Relaxed structures: Fm-3m PbS(100) on Ia-3 Sc2O3(100)

5 cells of PbS(100) on 1 of Sc2O3(100), with [031] along [001]; the film is strained by +4.7% and +4.7% in the plane and −1.4% along its normal. The learned potential PET-MAD placed the film on the substrate, for up to three pairs of terminations. DFT then relaxed up to 6 Å on each side of the interface, with the rest of the substrate held and the rest of the film rigid, and the same atoms of each slab alone.

The strained slab of Fm-3m PbS(100) alone (40 Pb and 40 S atoms), relaxed in r2SCAN+rVV10:
80
Lattice="9.8413 0 0 0 9.8413 0 0 0 33.6" pbc="T T F"
S 4.535 0.309 6.575
Pb 7.141 1.471 6.561
S 0.598 2.277 6.574
Pb 3.204 3.441 6.562
S 6.504 4.245 6.573
Pb 9.11 5.407 6.562
S 2.564 6.215 6.573
Pb 5.172 7.376 6.563
S 8.472 8.181 6.574
Pb 1.235 9.345 6.561
Pb 4.267 0.45 9.322
S 7.402 1.335 9.293
Pb 0.332 2.419 9.322
S 3.464 3.304 9.294
Pb 6.236 4.387 9.321
S 9.37 5.271 9.293
Pb 2.299 6.356 9.321
S 5.433 7.24 9.295
Pb 8.204 8.323 9.322
S 1.495 9.21 9.293
S 4.304 0.429 12.41
Pb 7.256 1.414 12.41
S 0.367 2.398 12.41
Pb 3.32 3.382 12.41
S 6.272 4.366 12.41
Pb 9.225 5.35 12.41
S 2.336 6.334 12.41
Pb 5.288 7.319 12.41
S 8.241 8.303 12.41
Pb 1.352 9.287 12.41
Pb 4.304 0.429 15.341
S 7.256 1.414 15.341
Pb 0.367 2.398 15.341
S 3.32 3.382 15.341
Pb 6.272 4.366 15.341
S 9.225 5.35 15.341
Pb 2.336 6.334 15.341
S 5.288 7.319 15.341
Pb 8.241 8.303 15.341
S 1.352 9.287 15.341
S 4.304 0.429 18.272
Pb 7.256 1.414 18.272
S 0.367 2.398 18.272
Pb 3.32 3.382 18.272
S 6.272 4.366 18.272
Pb 9.225 5.35 18.272
S 2.336 6.334 18.272
Pb 5.288 7.319 18.272
S 8.241 8.303 18.272
Pb 1.352 9.287 18.272
Pb 4.304 0.429 21.202
S 7.256 1.414 21.202
Pb 0.367 2.398 21.202
S 3.32 3.382 21.202
Pb 6.272 4.366 21.202
S 9.225 5.35 21.202
Pb 2.336 6.334 21.202
S 5.288 7.319 21.202
Pb 8.241 8.303 21.202
S 1.352 9.287 21.202
Pb 7.257 1.409 24.323
Pb 3.32 3.377 24.323
Pb 9.225 5.345 24.323
Pb 5.288 7.314 24.323
Pb 1.352 9.282 24.323
S 4.379 0.535 24.364
S 0.443 2.503 24.364
S 6.347 4.471 24.364
S 2.411 6.44 24.364
S 8.316 8.408 24.364
Pb 4.231 0.334 27.088
S 7.395 1.615 27.057
Pb 0.294 2.302 27.088
S 3.458 3.583 27.057
Pb 6.199 4.27 27.088
S 9.363 5.551 27.057
Pb 2.263 6.238 27.088
S 5.427 7.519 27.057
Pb 8.167 8.207 27.088
S 1.49 9.488 27.057

The interface (96 O, 40 Pb, 40 S and 64 Sc atoms), relaxed in r2SCAN+rVV10:
240
Lattice="9.8413 0 0 0 9.8413 0 0 0 57.6" pbc="T T F"
O 6.272 3.726 7.04
O 8.486 6.121 7.039
Sc 5.436 2.523 8.199
Sc 7.379 4.925 8.156
Sc 9.33 7.316 8.203
Sc 2.461 0.001 8.608
O 3.631 1.706 8.887
O 1.294 8.139 8.886
O 6.395 1.089 9.188
O 8.736 3.509 9.194
O 6.023 6.335 9.193
O 8.369 8.752 9.189
O 1.22 0.989 9.694
O 6.046 3.674 9.711
O 8.712 6.167 9.71
O 3.703 8.853 9.695
Sc 7.507 2.391 10.362
Sc 7.256 7.45 10.363
Sc 5.036 0.363 10.466
Sc 9.727 9.479 10.468
Sc 2.496 2.328 10.56
Sc 9.573 4.614 10.581
Sc 5.191 5.227 10.582
Sc 2.428 7.515 10.562
O 8.817 1.152 11.445
O 3.816 3.744 11.387
O 1.106 6.099 11.386
O 5.946 8.691 11.446
O 1.144 3.413 11.696
O 3.778 6.429 11.697
O 3.425 1.072 11.768
O 8.262 3.804 11.848
O 6.502 6.04 11.848
O 1.496 8.77 11.768
O 6.117 1.499 11.896
O 8.647 8.345 11.895
Sc 2.46 4.919 12.514
Sc 7.38 0 12.599
Sc 9.483 2.446 12.93
Sc 4.604 2.463 12.924
Sc 0.318 7.379 12.925
Sc 5.28 7.397 12.929
Sc 2.46 0 13.299
Sc 7.38 4.921 13.331
O 1.17 1.522 13.989
O 6.091 3.399 13.989
O 8.671 6.442 13.989
O 3.75 8.32 13.989
O 8.32 1.066 14.094
O 3.399 3.855 14.094
O 1.522 5.987 14.094
O 6.442 8.775 14.094
O 3.855 1.17 14.445
O 8.775 3.75 14.445
O 5.987 6.091 14.445
O 1.066 8.671 14.445
Sc 0 0.351 15.384
Sc 2.46 2.46 15.384
Sc 7.381 2.46 15.384
Sc 4.921 4.57 15.384
Sc 0 5.272 15.384
Sc 2.46 7.381 15.384
Sc 7.381 7.381 15.384
Sc 4.921 9.49 15.384
O 5.987 1.17 16.323
O 1.066 3.75 16.323
O 3.855 6.091 16.323
O 8.775 8.671 16.323
O 1.522 1.066 16.674
O 6.442 3.855 16.674
O 8.32 5.987 16.674
O 3.399 8.775 16.674
O 8.671 1.522 16.778
O 3.75 3.399 16.778
O 1.17 6.442 16.778
O 6.091 8.32 16.778
Sc 7.381 0 17.493
Sc 2.46 4.921 17.493
Sc 0.351 2.46 17.844
Sc 5.272 2.46 17.844
Sc 4.57 7.381 17.844
Sc 9.49 7.381 17.844
Sc 2.46 0 18.195
Sc 7.381 4.921 18.195
O 3.75 1.522 18.91
O 8.671 3.399 18.91
O 6.091 6.442 18.91
O 1.17 8.32 18.91
O 6.442 1.066 19.014
O 1.522 3.855 19.014
O 3.399 5.987 19.014
O 8.32 8.775 19.014
O 1.066 1.17 19.366
O 5.987 3.75 19.366
O 8.775 6.091 19.366
O 3.855 8.671 19.366
Sc 4.921 0.351 20.305
Sc 2.46 2.46 20.305
Sc 7.381 2.46 20.305
Sc 0 4.57 20.305
Sc 4.921 5.272 20.305
Sc 2.46 7.381 20.305
Sc 7.381 7.381 20.305
Sc 0 9.49 20.305
O 8.775 1.17 21.243
O 3.855 3.75 21.243
O 1.066 6.091 21.243
O 5.987 8.671 21.243
O 3.399 1.066 21.595
O 8.32 3.855 21.595
O 6.442 5.987 21.595
O 1.522 8.775 21.595
O 6.091 1.522 21.699
O 1.17 3.399 21.699
O 3.75 6.442 21.699
O 8.671 8.32 21.699
Sc 2.465 4.919 22.348
Sc 7.378 9.837 22.392
Sc 4.569 2.439 22.77
Sc 9.516 2.452 22.766
Sc 0.351 7.401 22.76
Sc 5.244 7.381 22.784
Sc 2.467 9.838 23.105
Sc 7.365 4.918 23.177
O 1.192 1.495 23.793
O 3.357 3.823 23.846
O 1.575 6.018 23.823
O 3.737 8.334 23.83
O 8.337 1.047 23.914
O 6.419 8.787 23.939
O 6.06 3.405 24.004
O 8.677 6.428 23.976
O 1.026 8.689 24.241
O 3.914 1.139 24.256
O 8.718 3.727 24.28
O 6.011 6.101 24.309
Sc 0.211 5.203 25.038
Sc 4.685 4.605 25.118
Sc 7.418 2.282 25.154
Sc 7.344 7.549 25.18
Sc 0.072 0.354 25.259
Sc 2.558 2.375 25.282
Sc 2.36 7.46 25.276
Sc 4.853 9.484 25.307
O 1.103 3.647 25.949
O 3.79 6.158 26.035
O 6.148 1.018 26.114
O 8.623 8.827 26.076
O 1.045 6.37 26.385
O 1.523 1.06 26.49
O 3.775 3.499 26.485
O 3.414 8.726 26.546
O 8.693 1.685 26.676
O 6.113 8.147 26.76
Sc 2.36 4.963 27.155
Sc 7.422 0.021 27.258
Sc 0.578 2.385 27.598
Sc 4.348 7.398 27.629
O 1.168 4.047 28.497
O 3.182 6.085 28.644
S 7.732 0.421 29.766
Pb 1.532 8.822 29.77
Pb 4.871 1.495 29.875
S 1.868 1.606 29.922
S 6.041 4.585 30.004
S 4.31 8.628 29.999
Pb 8.572 3.653 30.053
Pb 7.059 7.286 30.14
S 9.688 6.217 30.201
Pb 2.375 4.811 30.255
Pb 7.729 0.56 32.719
S 5.044 1.609 32.679
Pb 1.778 2.054 32.687
S 1.118 9.14 32.713
S 8.986 3.266 32.769
Pb 5.754 4.474 32.818
Pb 9.809 6.437 32.933
S 7.025 7.416 32.865
Pb 3.977 8.304 32.94
S 3.18 5.673 33.053
S 7.869 0.47 35.85
Pb 4.917 1.454 35.85
S 1.964 2.438 35.85
Pb 8.853 3.422 35.85
S 5.901 4.406 35.85
Pb 2.948 5.39 35.85
S 9.837 6.374 35.85
Pb 6.885 7.359 35.85
S 3.932 8.343 35.85
Pb 0.98 9.327 35.85
Pb 7.869 0.47 38.781
S 4.917 1.454 38.781
Pb 1.964 2.438 38.781
S 8.853 3.422 38.781
Pb 5.901 4.406 38.781
S 2.948 5.39 38.781
Pb 9.837 6.374 38.781
S 6.885 7.359 38.781
Pb 3.932 8.343 38.781
S 0.98 9.327 38.781
S 7.869 0.47 41.712
Pb 4.917 1.454 41.712
S 1.964 2.438 41.712
Pb 8.853 3.422 41.712
S 5.901 4.406 41.712
Pb 2.948 5.39 41.712
S 9.837 6.374 41.712
Pb 6.885 7.359 41.712
S 3.932 8.343 41.712
Pb 0.98 9.327 41.712
Pb 7.869 0.47 44.642
S 4.917 1.454 44.642
Pb 1.964 2.438 44.642
S 8.853 3.422 44.642
Pb 5.901 4.406 44.642
S 2.948 5.39 44.642
Pb 9.837 6.374 44.642
S 6.885 7.359 44.642
Pb 3.932 8.343 44.642
S 0.98 9.327 44.642
S 7.944 0.364 47.804
Pb 4.917 1.458 47.764
S 2.039 2.333 47.804
Pb 8.853 3.427 47.764
S 5.976 4.301 47.804
Pb 2.949 5.395 47.764
S 0.071 6.269 47.804
Pb 6.885 7.363 47.764
S 4.007 8.237 47.804
Pb 0.98 9.332 47.764
Pb 7.796 0.566 50.528
S 5.055 1.253 50.497
Pb 1.891 2.534 50.528
S 8.992 3.221 50.497
Pb 5.827 4.502 50.528
S 3.087 5.189 50.497
Pb 9.764 6.47 50.528
S 7.023 7.157 50.497
Pb 3.859 8.439 50.528
S 1.119 9.126 50.497
